Relaxed structures from a DFT study of the reaction O-InMe(dmp)* + H2O → O-In(OH)(dmp)* + CH4 (co-reactant's ligand exchange; following O-H* + InMe2(dmp) → O-InMe(dmp)* + CH4; the grafted In is bonded to two O of the surface; dmp = 3-dimethylaminopropyl) on amorphous InGaZnO4 with 6.9 OH per nm²

They can include metastable forms, forms that only their symmetry keeps from distorting, and reference structures, such as a clean host or a free molecule. Many lattices were held, and may come from another functional. Learned potentials proposed many of the starting structures, and made any amorphous part.

A slab (12 Ga, 14 H, 12 In, 55 O and 12 Zn atoms), relaxed in r2SCAN+rVV10 with the first 49 atoms held:
105
Lattice="10.829 0 0 0.3179 10.7511 0 0 0 30" pbc="T T F"
H 6.159 1.301 6.038
H 9.985 6.903 6
O 6.706 1.677 6.732
H 1.831 8.44 6.737
O 10.09 6.826 6.95
O 8.868 9.608 7.05
H 6.772 5.285 7.134
O 2.513 8.651 7.381
H 3.297 10.146 7.561
Zn 3.717 7.121 7.902
Zn 6.086 3.032 8.03
O 6.423 4.947 7.963
O 2.601 5.678 8.016
In 7.698 0.346 8.124
Zn 0.766 6.134 8.088
Ga 9.493 8.29 8.071
O 3.888 10.652 8.162
O 5.386 7.717 8.442
O 4.489 2.702 9.114
O 0.259 7.92 9.051
O 1.716 3.176 9.243
Zn 1.709 9.127 9.236
Ga 4.83 9.322 9.173
O 7.258 2.042 9.269
In 2.622 1.39 9.402
H 9.552 5.044 9.396
O 10.501 5.272 9.447
O 6.345 10.305 9.376
O 8.415 7.617 9.45
In 3.377 4.463 9.578
In 6.727 6.307 9.645
O 9.246 10.389 9.787
O 0.994 0.127 9.881
O 3.435 8.629 10.243
In 5.629 1.426 10.6
O 8.09 4.944 10.619
O 4.987 5.459 10.582
Ga 10.218 0.599 10.681
O 9.913 2.411 10.734
Zn 8.079 2.971 10.749
In 10.23 7.105 10.838
In 7.68 9.351 10.783
In 0.573 3.853 10.89
O 3.678 0.929 11.12
O 2.184 5.177 11.183
Zn 4.381 7.154 11.381
O 6.287 7.765 11.385
O 6.467 2.804 11.964
Zn 2.419 8.977 11.968
O 0.568 8.506 11.881
O 6.584 0.073 11.979
O 1.539 2.361 12.124
O 10.404 5.535 12.222
Zn 5.666 4.577 12.298
Ga 8.676 4.976 12.443
O 8.773 8.314 12.44
O 9.954 0.346 12.528
Ga 2.892 1.193 12.87
O 3.296 7.319 12.906
Ga 7.122 7.547 13.098
Ga 10.282 9.336 13.091
O 8.902 3.288 13.204
O 7.175 5.712 13.227
In 2.286 5.436 13.284
O 3.035 10.107 13.335
In 10.752 2.176 13.454
In 6.534 1.259 13.606
O 4.25 4.613 13.666
O 4.444 1.646 13.896
O 5.993 8.501 14.188
Zn 4.091 8.613 14.158
O 1.635 1.342 14.469
O 0.956 4.075 14.539
Ga 4.721 3.246 14.775
O 1.301 6.614 14.838
O 10.811 9.628 14.84
O 6.591 2.939 15.029
Ga 8.395 3.351 15.014
O 7.423 0.05 15.089
Zn 1.894 10.298 15.201
H 1.853 7.286 15.298
O 8.371 7.918 15.427
O 9.745 2.114 15.465
O 9.105 4.934 15.561
Ga 7.022 9.181 15.575
Zn 9.228 0.311 15.753
Ga 0.191 5.363 15.764
O 2.91 8.684 15.751
In 1.487 2.567 16.112
Zn 10.278 8.411 16.236
O 3.614 3.184 16.296
Ga 8.447 6.394 16.505
H 3.39 8.757 16.586
H 3.7 3.945 16.882
O 1.412 0.675 17.032
O 10.274 6.68 16.973
O 6.058 9.047 17.118
O 0.962 4.294 17.207
O 9.96 10.032 17.367
H 0.635 0.422 17.552
O 7.028 6.113 17.558
H 5.969 9.883 17.586
H 6.561 6.953 17.679
H 0.479 4.34 18.039
H 9.308 9.953 18.069

A free molecule (7 C, 18 H, 1 In and 1 N atoms), relaxed in r2SCAN+rVV10:
27
pbc="F F F"
In -1.3 0.539 0.217
C -1.67 0.319 2.359
H -2.71 0.568 2.59
H -1.034 0.989 2.945
H -1.494 -0.707 2.694
C -1.16 2.551 -0.62
H -2.14 3.034 -0.608
H -0.481 3.173 -0.03
H -0.807 2.538 -1.654
C -1.587 -1.22 -1.08
C -0.199 -1.637 -1.572
C 0.846 -1.563 -0.464
N 0.999 -0.192 0.076
C 1.741 0.664 -0.855
C 1.678 -0.217 1.373
H -2.035 -2.028 -0.492
H -2.256 -1.026 -1.923
H -0.185 -2.665 -1.961
H 0.114 -1.004 -2.411
H 0.522 -2.196 0.37
H 1.827 -1.934 -0.802
H 1.8 1.675 -0.45
H 1.225 0.714 -1.813
H 2.759 0.28 -1.016
H 1.764 0.801 1.759
H 2.686 -0.648 1.287
H 1.095 -0.807 2.081

A slab (6 C, 12 Ga, 28 H, 13 In, 1 N, 55 O and 12 Zn atoms), relaxed in r2SCAN+rVV10 with the first 49 atoms held:
127
Lattice="10.829 0 0 0.3179 10.7511 0 0 0 30" pbc="T T F"
H 6.159 1.301 6.038
H 9.985 6.903 6
O 6.706 1.677 6.732
H 1.831 8.44 6.737
O 10.09 6.826 6.95
O 8.868 9.608 7.05
H 6.772 5.285 7.134
O 2.513 8.651 7.381
H 3.297 10.146 7.561
Zn 3.717 7.121 7.902
Zn 6.086 3.032 8.03
O 6.423 4.947 7.963
O 2.601 5.678 8.016
In 7.698 0.346 8.124
Zn 0.766 6.134 8.088
Ga 9.493 8.29 8.071
O 3.888 10.652 8.162
O 5.386 7.717 8.442
O 4.489 2.702 9.114
O 0.259 7.92 9.051
O 1.716 3.176 9.243
Zn 1.709 9.127 9.236
Ga 4.83 9.322 9.173
O 7.258 2.042 9.269
In 2.622 1.39 9.402
H 9.552 5.044 9.396
O 10.501 5.272 9.447
O 6.345 10.305 9.376
O 8.415 7.617 9.45
In 3.377 4.463 9.578
In 6.727 6.307 9.645
O 9.246 10.389 9.787
O 0.994 0.127 9.881
O 3.435 8.629 10.243
In 5.629 1.426 10.6
O 8.09 4.944 10.619
O 4.987 5.459 10.582
Ga 10.218 0.599 10.681
O 9.913 2.411 10.734
Zn 8.079 2.971 10.749
In 10.23 7.105 10.838
In 7.68 9.351 10.783
In 0.573 3.853 10.89
O 3.678 0.929 11.12
O 2.184 5.177 11.183
Zn 4.381 7.154 11.381
O 6.287 7.765 11.385
O 6.467 2.804 11.964
Zn 2.419 8.977 11.968
O 0.569 8.505 11.881
O 6.577 0.067 11.989
O 1.529 2.358 12.123
O 10.405 5.545 12.227
Zn 5.66 4.565 12.317
Ga 8.676 4.981 12.437
O 8.77 8.317 12.444
O 9.95 0.35 12.529
Ga 2.89 1.196 12.865
O 3.294 7.316 12.905
Ga 7.12 7.541 13.088
Ga 10.282 9.34 13.084
O 8.91 3.308 13.21
O 7.179 5.711 13.234
In 2.306 5.423 13.286
O 3.051 10.1 13.334
In 10.751 2.182 13.477
In 6.512 1.266 13.61
O 4.251 4.601 13.68
O 4.432 1.657 13.893
O 5.999 8.463 14.217
Zn 4.096 8.601 14.15
O 1.63 1.33 14.454
O 0.988 4.057 14.532
Ga 4.687 3.247 14.833
O 10.829 9.626 14.83
O 1.377 6.553 14.906
O 6.577 2.95 15.011
Ga 8.379 3.343 15.013
O 7.389 0.056 15.122
Zn 1.918 10.291 15.186
O 9.7 2.09 15.447
H 1.902 7.252 15.352
O 8.413 7.928 15.442
O 9.103 4.908 15.622
Ga 7.037 9.164 15.578
Zn 9.22 0.29 15.742
Ga 0.211 5.303 15.777
O 2.938 8.679 15.764
In 1.686 2.57 16.09
Zn 10.341 8.404 16.227
O 3.685 3.205 16.382
Ga 8.516 6.415 16.522
H 3.435 8.805 16.581
O 1.528 0.654 17.021
O 10.345 6.672 16.965
O 6.096 9.013 17.15
O 0.786 4.122 17.241
H 3.023 5.824 17.265
H 4.736 6.288 17.407
O 10.006 10.026 17.359
H 0.729 0.428 17.521
H 6.841 2.048 17.474
H 6.073 9.838 17.645
O 7.145 6.305 17.681
H 6.739 7.19 17.713
H 10.844 3.884 17.77
H 7.034 3.769 17.905
C 3.792 6.192 17.946
H 9.363 9.94 18.068
C 6.612 2.812 18.221
H 3.492 7.178 18.327
In 4.474 3.054 18.357
H 1.881 5.055 19.035
H 1.949 2.324 19.112
N 3.954 5.241 19.057
H 7.038 2.53 19.187
H 5.96 5.764 19.414
C 2.841 2.545 19.705
C 2.674 5.074 19.787
C 5.02 5.695 19.964
H 3.062 1.652 20.293
H 2.513 5.95 20.432
H 4.769 6.68 20.383
C 2.634 3.776 20.589
H 5.132 4.986 20.788
H 1.665 3.743 21.106
H 3.39 3.803 21.383

A slab (6 C, 12 Ga, 28 H, 13 In, 1 N, 55 O and 12 Zn atoms), relaxed in r2SCAN+rVV10 with the first 49 atoms held:
127
Lattice="10.829 0 0 0.3179 10.7511 0 0 0 30" pbc="T T F"
H 6.159 1.301 6.038
H 9.985 6.903 6
O 6.706 1.677 6.732
H 1.831 8.44 6.737
O 10.09 6.826 6.95
O 8.868 9.608 7.05
H 6.772 5.285 7.134
O 2.513 8.651 7.381
H 3.297 10.146 7.561
Zn 3.717 7.121 7.902
Zn 6.086 3.032 8.03
O 6.423 4.947 7.963
O 2.601 5.678 8.016
In 7.698 0.346 8.124
Zn 0.766 6.134 8.088
Ga 9.493 8.29 8.071
O 3.888 10.652 8.162
O 5.386 7.717 8.442
O 4.489 2.702 9.114
O 0.259 7.92 9.051
O 1.716 3.176 9.243
Zn 1.709 9.127 9.236
Ga 4.83 9.322 9.173
O 7.258 2.042 9.269
In 2.622 1.39 9.402
H 9.552 5.044 9.396
O 10.501 5.272 9.447
O 6.345 10.305 9.376
O 8.415 7.617 9.45
In 3.377 4.463 9.578
In 6.727 6.307 9.645
O 9.246 10.389 9.787
O 0.994 0.127 9.881
O 3.435 8.629 10.243
In 5.629 1.426 10.6
O 8.09 4.944 10.619
O 4.987 5.459 10.582
Ga 10.218 0.599 10.681
O 9.913 2.411 10.734
Zn 8.079 2.971 10.749
In 10.23 7.105 10.838
In 7.68 9.351 10.783
In 0.573 3.853 10.89
O 3.678 0.929 11.12
O 2.184 5.177 11.183
Zn 4.381 7.154 11.381
O 6.287 7.765 11.385
O 6.467 2.804 11.964
Zn 2.419 8.977 11.968
O 0.566 8.508 11.882
O 6.578 0.068 11.984
O 1.535 2.317 12.094
O 10.398 5.539 12.214
Zn 5.663 4.574 12.299
Ga 8.674 4.974 12.443
O 9.953 0.35 12.533
O 8.767 8.317 12.455
Ga 2.895 1.195 12.874
O 3.3 7.323 12.911
Ga 7.112 7.543 13.087
Ga 10.283 9.339 13.094
O 8.899 3.287 13.204
O 7.172 5.711 13.227
In 2.28 5.444 13.273
O 3.03 10.11 13.344
In 10.769 2.186 13.455
In 6.546 1.262 13.607
O 4.248 4.616 13.666
O 4.453 1.641 13.901
O 6.005 8.476 14.22
Zn 4.094 8.617 14.166
O 0.942 4.068 14.418
O 1.654 1.376 14.5
Ga 4.717 3.244 14.774
O 1.24 6.624 14.813
O 10.819 9.628 14.846
O 6.594 2.941 15.032
Ga 8.398 3.356 15.013
O 7.438 0.039 15.085
Zn 1.907 10.324 15.213
H 1.801 7.281 15.284
O 9.745 2.122 15.467
O 9.105 4.961 15.537
O 8.405 7.912 15.493
Ga 7.046 9.173 15.59
Zn 9.246 0.313 15.745
Ga 0.203 5.29 15.708
O 2.891 8.678 15.74
In 1.464 2.607 16.149
Zn 10.286 8.41 16.242
O 3.624 3.231 16.306
Ga 8.459 6.377 16.54
H 3.319 8.697 16.605
H 3.594 4.097 16.734
O 1.404 0.673 17.043
O 10.3 6.67 17.029
O 0.918 4.318 17.157
O 6.139 9.038 17.168
O 9.97 10.035 17.379
H 0.611 0.406 17.533
O 7.074 6.108 17.64
H 5.936 9.889 17.567
H 6.601 6.949 17.741
H 2.971 6.755 17.993
H 9.283 9.955 18.048
H 1.843 8.061 18.411
C 2.24 7.095 18.734
In 0.627 5.658 18.831
H 2.939 2.967 18.901
H 1.327 2.28 19.14
H 8.893 4.832 19.295
C 2.178 2.732 19.649
H 2.755 7.234 19.686
H 10.181 2.807 19.813
C 9.755 4.924 19.961
H 2.597 1.99 20.348
H 3.715 4.739 20.324
N 1.771 3.948 20.351
C 10.148 3.587 20.583
H 9.478 5.644 20.739
C 2.923 4.522 21.044
H 9.407 3.249 21.32
C 0.669 3.666 21.29
H 2.634 5.455 21.533
H 3.321 3.833 21.806
H 0.887 2.743 21.853
H 0.637 4.489 22.013

A slab (6 C, 12 Ga, 28 H, 13 In, 1 N, 55 O and 12 Zn atoms), relaxed in r2SCAN+rVV10 with the first 49 atoms held:
127
Lattice="10.829 0 0 0.3179 10.7511 0 0 0 30" pbc="T T F"
H 6.159 1.301 6.038
H 9.985 6.903 6
O 6.706 1.677 6.732
H 1.831 8.44 6.737
O 10.09 6.826 6.95
O 8.868 9.608 7.05
H 6.772 5.285 7.134
O 2.513 8.651 7.381
H 3.297 10.146 7.561
Zn 3.717 7.121 7.902
Zn 6.086 3.032 8.03
O 6.423 4.947 7.963
O 2.601 5.678 8.016
In 7.698 0.346 8.124
Zn 0.766 6.134 8.088
Ga 9.493 8.29 8.071
O 3.888 10.652 8.162
O 5.386 7.717 8.442
O 4.489 2.702 9.114
O 0.259 7.92 9.051
O 1.716 3.176 9.243
Zn 1.709 9.127 9.236
Ga 4.83 9.322 9.173
O 7.258 2.042 9.269
In 2.622 1.39 9.402
H 9.552 5.044 9.396
O 10.501 5.272 9.447
O 6.345 10.305 9.376
O 8.415 7.617 9.45
In 3.377 4.463 9.578
In 6.727 6.307 9.645
O 9.246 10.389 9.787
O 0.994 0.127 9.881
O 3.435 8.629 10.243
In 5.629 1.426 10.6
O 8.09 4.944 10.619
O 4.987 5.459 10.582
Ga 10.218 0.599 10.681
O 9.913 2.411 10.734
Zn 8.079 2.971 10.749
In 10.23 7.105 10.838
In 7.68 9.351 10.783
In 0.573 3.853 10.89
O 3.678 0.929 11.12
O 2.184 5.177 11.183
Zn 4.381 7.154 11.381
O 6.287 7.765 11.385
O 6.467 2.804 11.964
Zn 2.419 8.977 11.968
O 0.566 8.508 11.882
O 6.577 0.068 11.983
O 1.534 2.316 12.093
O 10.397 5.539 12.214
Zn 5.663 4.575 12.301
Ga 8.673 4.975 12.443
O 9.952 0.349 12.532
O 8.767 8.317 12.454
Ga 2.894 1.195 12.874
O 3.302 7.323 12.912
Ga 7.112 7.545 13.089
Ga 10.282 9.339 13.093
O 8.897 3.287 13.203
O 7.171 5.712 13.228
In 2.283 5.442 13.273
O 3.03 10.109 13.344
In 10.768 2.186 13.454
In 6.545 1.264 13.605
O 4.25 4.615 13.669
O 4.452 1.64 13.901
O 6.007 8.479 14.224
Zn 4.097 8.618 14.165
O 0.942 4.067 14.416
O 1.653 1.377 14.5
Ga 4.714 3.242 14.777
O 1.24 6.624 14.808
O 10.821 9.63 14.843
O 6.592 2.941 15.034
Ga 8.396 3.356 15.012
O 7.444 0.041 15.076
Zn 1.907 10.325 15.211
H 1.8 7.284 15.277
O 9.744 2.124 15.465
O 9.106 4.961 15.533
O 8.411 7.91 15.48
Ga 7.058 9.175 15.588
Zn 9.249 0.314 15.745
Ga 0.202 5.291 15.704
O 2.889 8.676 15.737
In 1.456 2.606 16.151
Zn 10.288 8.411 16.236
O 3.618 3.226 16.308
Ga 8.461 6.379 16.533
H 3.302 8.681 16.608
H 3.595 4.088 16.745
O 1.401 0.67 17.041
O 10.301 6.672 17.024
O 0.908 4.319 17.157
O 6.192 9.043 17.188
O 9.96 10.031 17.377
H 0.614 0.403 17.54
O 7.077 6.109 17.634
H 5.928 9.891 17.554
H 6.609 6.951 17.744
H 2.981 6.746 17.95
H 9.261 9.946 18.034
H 1.874 8.062 18.397
C 2.268 7.09 18.706
In 0.638 5.671 18.823
H 2.835 2.873 18.895
H 1.183 2.306 19.168
H 8.895 4.907 19.352
H 2.801 7.217 19.65
C 2.071 2.702 19.657
H 10.109 2.873 19.959
C 9.768 5.01 20.001
H 3.744 4.637 20.224
N 1.762 3.955 20.345
H 2.449 1.942 20.36
C 10.137 3.696 20.684
H 9.518 5.773 20.747
C 2.971 4.476 20.98
C 0.686 3.757 21.335
H 9.413 3.428 21.466
H 2.754 5.431 21.462
H 3.363 3.779 21.738
H 0.892 2.853 21.933
H 0.713 4.614 22.019

A slab (6 C, 12 Ga, 28 H, 13 In, 1 N, 55 O and 12 Zn atoms), relaxed in r2SCAN+rVV10 with the first 49 atoms held:
127
Lattice="10.829 0 0 0.3179 10.7511 0 0 0 30" pbc="T T F"
H 6.159 1.301 6.038
H 9.985 6.903 6
O 6.706 1.677 6.732
H 1.832 8.44 6.737
O 10.09 6.826 6.95
O 8.868 9.608 7.05
H 6.772 5.285 7.134
O 2.513 8.651 7.381
H 3.297 10.146 7.561
Zn 3.717 7.121 7.902
Zn 6.086 3.032 8.03
O 6.423 4.947 7.963
O 2.601 5.678 8.016
In 7.698 0.346 8.124
Zn 0.766 6.134 8.088
Ga 9.493 8.29 8.071
O 3.888 10.652 8.162
O 5.386 7.717 8.442
O 4.489 2.702 9.114
O 0.259 7.92 9.051
O 1.716 3.176 9.243
Zn 1.709 9.127 9.236
Ga 4.83 9.322 9.173
O 7.258 2.042 9.269
In 2.622 1.39 9.402
H 9.552 5.044 9.396
O 10.501 5.272 9.447
O 8.415 7.617 9.45
O 6.345 10.305 9.376
In 3.377 4.463 9.578
In 6.727 6.307 9.645
O 9.246 10.39 9.787
O 0.994 0.127 9.881
O 3.435 8.628 10.243
In 5.629 1.426 10.6
O 8.09 4.944 10.619
O 4.987 5.459 10.582
Ga 10.218 0.599 10.681
O 9.913 2.411 10.734
Zn 8.079 2.971 10.749
In 10.23 7.105 10.838
In 7.68 9.351 10.783
In 0.573 3.853 10.89
O 3.678 0.929 11.12
O 2.184 5.177 11.183
Zn 4.381 7.154 11.381
O 6.286 7.765 11.385
O 6.467 2.804 11.964
Zn 2.419 8.978 11.968
O 0.566 8.508 11.883
O 6.58 0.069 11.985
O 1.535 2.317 12.093
O 10.397 5.539 12.213
Zn 5.665 4.574 12.297
Ga 8.674 4.973 12.443
O 9.951 0.349 12.533
O 8.768 8.318 12.454
Ga 2.896 1.196 12.874
O 3.302 7.324 12.911
Ga 7.115 7.542 13.086
Ga 10.284 9.339 13.096
O 8.898 3.289 13.212
O 7.174 5.71 13.228
In 2.282 5.441 13.272
O 3.035 10.111 13.34
In 10.767 2.186 13.453
In 6.552 1.261 13.609
O 4.251 4.617 13.664
O 4.457 1.639 13.9
O 6.015 8.474 14.225
Zn 4.104 8.622 14.16
O 0.937 4.067 14.413
O 1.65 1.373 14.497
Ga 4.718 3.243 14.771
O 1.248 6.62 14.81
O 10.823 9.628 14.846
O 6.597 2.939 15.035
Ga 8.401 3.357 15.023
O 7.443 0.039 15.091
Zn 1.91 10.323 15.209
H 1.806 7.284 15.273
O 9.751 2.121 15.471
O 8.421 7.911 15.504
O 9.109 4.957 15.562
Ga 7.06 9.167 15.594
Ga 0.211 5.286 15.712
O 2.9 8.684 15.733
Zn 9.251 0.311 15.758
In 1.453 2.593 16.152
Zn 10.309 8.408 16.248
O 3.614 3.251 16.293
Ga 8.48 6.383 16.562
H 3.329 8.712 16.597
H 3.523 4.143 16.655
O 1.432 0.668 17.05
O 10.328 6.669 17.036
O 0.94 4.313 17.151
O 6.144 9.028 17.17
O 9.982 10.03 17.383
H 0.652 0.408 17.562
H 2.746 6.84 17.61
H 5.947 9.88 17.572
O 7.098 6.154 17.68
H 6.636 7.005 17.749
H 9.301 9.947 18.057
C 2.402 6.997 18.641
H 2.914 2.815 18.734
H 4.036 4.747 18.715
H 2.116 8.049 18.73
In 0.698 5.656 18.829
H 4.472 7.066 19.339
H 8.909 5.256 19.478
C 3.508 6.621 19.624
C 3.724 5.112 19.7
C 2.62 2.956 19.774
H 1.66 2.459 19.939
C 9.838 4.979 19.981
H 9.882 3.89 20.062
N 2.497 4.382 20.069
H 3.379 2.475 20.412
H 4.539 4.864 20.399
H 3.282 7.014 20.622
H 9.829 5.405 20.987
C 2.174 4.569 21.482
H 1.26 4.022 21.72
H 2.002 5.626 21.698
H 2.986 4.206 22.131

A slab (6 C, 12 Ga, 30 H, 13 In, 1 N, 56 O and 12 Zn atoms), relaxed in r2SCAN+rVV10 with the first 49 atoms held:
130
Lattice="10.829 0 0 0.3179 10.7511 0 0 0 30" pbc="T T F"
H 6.159 1.301 6.038
H 9.985 6.903 6
O 6.706 1.677 6.732
H 1.832 8.44 6.737
O 10.09 6.826 6.95
O 8.868 9.608 7.05
H 6.772 5.285 7.134
O 2.513 8.651 7.381
H 3.297 10.146 7.561
Zn 3.717 7.121 7.902
Zn 6.086 3.032 8.03
O 6.423 4.947 7.963
O 2.601 5.678 8.016
In 7.698 0.346 8.124
Zn 0.766 6.134 8.088
Ga 9.493 8.29 8.071
O 3.888 10.652 8.162
O 5.386 7.717 8.442
O 4.489 2.702 9.114
O 0.259 7.92 9.051
O 1.716 3.176 9.243
Zn 1.709 9.127 9.236
Ga 4.83 9.322 9.173
O 7.258 2.042 9.269
In 2.622 1.39 9.402
H 9.552 5.044 9.396
O 10.501 5.272 9.447
O 8.415 7.617 9.45
O 6.345 10.305 9.376
In 3.377 4.463 9.578
In 6.727 6.307 9.645
O 9.246 10.39 9.787
O 0.994 0.127 9.881
O 3.435 8.628 10.243
In 5.629 1.426 10.6
O 8.09 4.944 10.619
O 4.987 5.459 10.582
Ga 10.218 0.599 10.681
O 9.913 2.411 10.734
Zn 8.079 2.971 10.749
In 10.23 7.105 10.838
In 7.68 9.351 10.783
In 0.573 3.853 10.89
O 3.678 0.929 11.12
O 2.184 5.177 11.183
Zn 4.381 7.154 11.381
O 6.286 7.765 11.385
O 6.467 2.804 11.964
Zn 2.419 8.978 11.968
O 0.567 8.496 11.893
O 6.596 0.077 11.989
O 1.535 2.312 12.081
O 10.382 5.517 12.209
Zn 5.676 4.578 12.297
O 9.957 0.338 12.533
Ga 8.67 4.927 12.49
O 8.768 8.313 12.479
Ga 2.907 1.195 12.876
O 3.315 7.327 12.913
Ga 7.105 7.536 13.065
Ga 10.289 9.334 13.108
O 7.165 5.712 13.223
O 8.866 3.246 13.29
In 2.321 5.436 13.265
O 3.058 10.102 13.33
In 10.761 2.189 13.431
In 6.612 1.32 13.591
O 4.267 4.614 13.664
O 4.477 1.63 13.891
O 6.041 8.455 14.237
Zn 4.128 8.625 14.154
O 1 4.067 14.4
O 1.657 1.351 14.469
Ga 4.724 3.231 14.766
O 1.32 6.612 14.838
O 10.833 9.605 14.864
O 6.595 2.98 15.011
O 7.49 0.077 15.071
Ga 8.43 3.356 15.185
Zn 1.939 10.309 15.197
O 9.166 5.084 15.334
H 1.859 7.286 15.309
O 9.867 2.125 15.472
Ga 6.99 9.269 15.607
Zn 9.293 0.327 15.74
Ga 0.236 5.291 15.653
O 2.944 8.686 15.747
O 8.371 8.047 15.763
In 1.426 2.569 16.118
O 3.586 3.277 16.282
Zn 10.324 8.467 16.346
Ga 8.543 6.39 16.49
H 3.486 4.189 16.586
H 3.461 8.799 16.557
O 1.493 0.661 17.049
O 10.353 6.679 17.043
O 5.844 9.307 17.03
O 0.749 4.236 17.147
O 8.216 3.271 17.318
O 10.077 10.127 17.423
H 5.712 10.201 17.361
H 0.701 0.39 17.539
H 9.119 3.407 17.647
H 7.689 4.051 17.62
O 7.268 5.726 17.606
H 2.815 6.746 17.57
H 6.604 6.378 17.855
H 9.401 10.085 18.106
C 2.46 6.902 18.598
H 2.85 2.709 18.727
H 4.023 4.601 18.713
H 2.203 7.962 18.679
In 0.705 5.63 18.788
H 4.513 6.931 19.335
H 8.923 5.319 19.536
C 3.537 6.502 19.601
C 3.714 4.988 19.692
C 2.555 2.863 19.765
H 1.581 2.393 19.925
C 9.861 5.033 20.018
N 2.468 4.293 20.055
H 9.874 3.947 20.15
H 3.295 2.364 20.412
H 4.515 4.726 20.404
H 3.303 6.906 20.593
H 9.892 5.495 21.007
C 2.141 4.495 21.466
H 1.214 3.971 21.702
H 1.994 5.556 21.677
H 2.942 4.115 22.12

A slab (6 C, 12 Ga, 30 H, 13 In, 1 N, 56 O and 12 Zn atoms), relaxed in r2SCAN+rVV10 with the first 49 atoms held:
130
Lattice="10.829 0 0 0.3179 10.7511 0 0 0 30" pbc="T T F"
H 6.159 1.301 6.038
H 9.985 6.903 6
O 6.706 1.677 6.732
H 1.832 8.44 6.737
O 10.09 6.826 6.95
O 8.868 9.608 7.05
H 6.772 5.285 7.134
O 2.513 8.651 7.381
H 3.297 10.146 7.561
Zn 3.717 7.121 7.902
Zn 6.086 3.032 8.03
O 6.423 4.947 7.963
O 2.601 5.678 8.016
In 7.698 0.346 8.124
Zn 0.766 6.134 8.088
Ga 9.493 8.29 8.071
O 3.888 10.652 8.162
O 5.386 7.717 8.442
O 4.489 2.702 9.114
O 0.259 7.92 9.051
O 1.716 3.176 9.243
Zn 1.709 9.127 9.236
Ga 4.83 9.322 9.173
O 7.258 2.042 9.269
In 2.622 1.39 9.402
H 9.552 5.044 9.396
O 10.501 5.272 9.447
O 8.415 7.617 9.45
O 6.345 10.305 9.376
In 3.377 4.463 9.578
In 6.727 6.307 9.645
O 9.246 10.39 9.787
O 0.994 0.127 9.881
O 3.435 8.628 10.243
In 5.629 1.426 10.6
O 8.09 4.944 10.619
O 4.987 5.459 10.582
Ga 10.218 0.599 10.681
O 9.913 2.411 10.734
Zn 8.079 2.971 10.749
In 10.23 7.105 10.838
In 7.68 9.351 10.783
In 0.573 3.853 10.89
O 3.678 0.929 11.12
O 2.184 5.177 11.183
Zn 4.381 7.154 11.381
O 6.286 7.765 11.385
O 6.467 2.804 11.964
Zn 2.419 8.978 11.968
O 0.563 8.512 11.881
O 6.579 0.069 11.985
O 1.533 2.31 12.088
O 10.396 5.541 12.212
Zn 5.665 4.572 12.301
Ga 8.672 4.977 12.443
O 9.946 0.35 12.531
O 8.763 8.318 12.463
Ga 2.893 1.194 12.876
O 3.304 7.324 12.91
Ga 7.105 7.545 13.086
Ga 10.28 9.341 13.096
O 8.898 3.293 13.207
O 7.171 5.713 13.228
In 2.294 5.436 13.269
O 3.032 10.108 13.344
In 10.766 2.183 13.45
In 6.548 1.261 13.612
O 4.256 4.615 13.672
O 4.453 1.641 13.899
O 6.006 8.467 14.233
Zn 4.095 8.617 14.168
O 0.946 4.06 14.397
O 1.647 1.37 14.497
Ga 4.714 3.239 14.782
O 1.252 6.619 14.794
O 10.812 9.635 14.847
O 6.597 2.945 15.032
Ga 8.402 3.365 15.018
O 7.429 0.032 15.095
Zn 1.905 10.319 15.214
H 1.805 7.275 15.274
O 9.747 2.125 15.464
O 9.111 4.974 15.539
O 8.396 7.915 15.555
Ga 7.03 9.171 15.615
Ga 0.217 5.282 15.681
O 2.891 8.674 15.746
Zn 9.233 0.322 15.759
In 1.45 2.59 16.154
O 3.614 3.228 16.306
Zn 10.29 8.432 16.257
Ga 8.503 6.378 16.581
H 3.338 8.717 16.601
H 3.565 4.096 16.727
O 1.426 0.664 17.046
O 10.354 6.682 17.014
O 0.917 4.313 17.136
O 6.084 9.034 17.17
O 9.979 10.052 17.386
H 0.648 0.411 17.566
H 5.918 9.882 17.593
O 7.259 6.106 17.843
H 2.95 6.717 17.822
H 6.741 6.921 17.932
H 9.316 9.979 18.08
In 0.654 5.705 18.764
C 2.477 6.892 18.798
H 2.275 7.963 18.879
H 2.296 2.68 19.019
H 3.717 4.412 19.139
H 9.005 5.478 19.357
H 10.836 8.968 19.652
O 9.823 5.205 19.792
H 4.417 6.673 19.775
C 3.369 6.386 19.929
C 1.905 2.901 20.014
H 0.863 2.576 20.065
C 3.338 4.862 20.065
N 1.975 4.34 20.271
H 2.495 2.333 20.75
H 10.102 7.696 20.672
C 10.605 8.665 20.674
H 4 4.528 20.88
H 3.069 6.844 20.878
H 9.958 9.412 21.137
H 0.705 8.596 21.242
C 1.477 4.63 21.62
H 0.447 4.283 21.699
H 1.482 5.706 21.801
H 2.103 4.14 22.382
